Relaxed structures: Hg0.6875Mg0.3125Te/Hg0.375Cd0.625Se0.625Te0.375 on CdTe(001)

Each layer is strained to the substrate's lattice, and an alloy is one quasirandom cell.

A superlattice of the two layers (Cd15Hg27Mg6Se14Te34), relaxed in r2SCAN:
96
Lattice="9.232 0 0 0 9.232 0 0 0 37.1494" pbc="T T T"
Hg 0.003 4.623 0.793
Mg 4.641 9.067 0.8
Hg 9.221 9.218 0.815
Hg 4.614 4.643 0.935
Te 2.341 9.217 2.385
Te 6.9 9.221 2.414
Te 2.269 4.632 2.47
Te 6.962 4.63 2.46
Hg 2.316 2.276 4.039
Hg 6.913 2.294 4.049
Hg 6.94 6.946 4.075
Hg 2.282 6.962 4.079
Te 0 2.293 5.672
Te 4.613 2.312 5.696
Te 4.615 6.891 5.689
Te 9.226 6.936 5.715
Hg 9.225 0.018 7.336
Hg 0.005 4.598 7.305
Mg 4.628 4.602 7.278
Hg 4.626 9.213 7.303
Te 2.358 4.642 8.889
Te 6.882 4.619 8.914
Te 2.317 9.19 8.935
Te 6.918 0 8.97
Hg 2.337 2.312 10.502
Mg 6.923 2.329 10.481
Mg 2.321 6.895 10.519
Mg 6.911 6.907 10.499
Te 9.23 6.929 12.035
Te 4.669 2.269 12.108
Te 9.213 2.314 12.065
Te 4.618 6.968 12.077
Hg 4.635 4.62 13.684
Hg 9.226 4.63 13.691
Hg 0.013 9.23 13.702
Mg 4.59 9.226 13.707
Te 2.329 0.008 15.329
Te 6.888 0.009 15.278
Te 2.317 4.616 15.297
Te 6.927 4.624 15.327
Hg 6.915 2.293 16.936
Hg 2.341 6.906 16.944
Hg 6.887 6.956 16.927
Hg 2.311 2.335 16.965
Te 9.221 6.893 18.519
Te 4.626 2.334 18.603
Te 9.217 2.325 18.567
Te 4.624 6.911 18.616
Hg 0.051 9.195 20.111
Cd 4.598 0.013 20.199
Cd 9.14 4.633 20.206
Cd 4.704 4.615 20.283
Te 6.963 0 21.737
Se 6.953 4.629 21.731
Te 2.274 4.636 21.758
Te 2.291 9.218 21.815
Hg 6.999 2.387 23.249
Hg 6.974 6.861 23.256
Cd 2.17 2.333 23.371
Cd 2.271 6.902 23.439
Se 4.649 6.875 24.698
Se 9.183 2.326 24.831
Te 4.629 2.361 24.777
Se 9.197 6.914 24.803
Hg 4.681 9.125 26.136
Hg 9.199 4.632 26.229
Cd 4.642 4.754 26.293
Hg 9.167 9.222 26.265
Se 2.323 4.662 27.629
Se 6.909 4.653 27.679
Te 2.336 9.203 27.723
Se 6.892 9.196 27.684
Cd 6.821 2.31 28.983
Cd 2.414 2.456 29.101
Cd 6.917 6.922 29.1
Cd 2.307 6.789 29.217
Se 4.655 2.358 30.546
Te 9.197 2.37 30.511
Se 4.649 6.876 30.538
Se 9.194 6.868 30.506
Cd 4.609 9.228 31.846
Hg 0.043 9.156 31.924
Cd 4.737 4.624 32.019
Cd 9.1 4.728 32.086
Te 2.314 4.656 33.507
Te 2.342 9.192 33.524
Te 6.919 9.207 33.474
Se 6.905 4.648 33.577
Hg 6.973 2.348 35.007
Cd 2.203 2.322 35.058
Hg 6.894 6.899 35.074
Cd 2.321 6.907 35.188
Se 9.21 2.311 36.514
Se 9.214 6.916 36.504
Te 4.607 2.267 36.559
Se 4.617 6.912 36.579
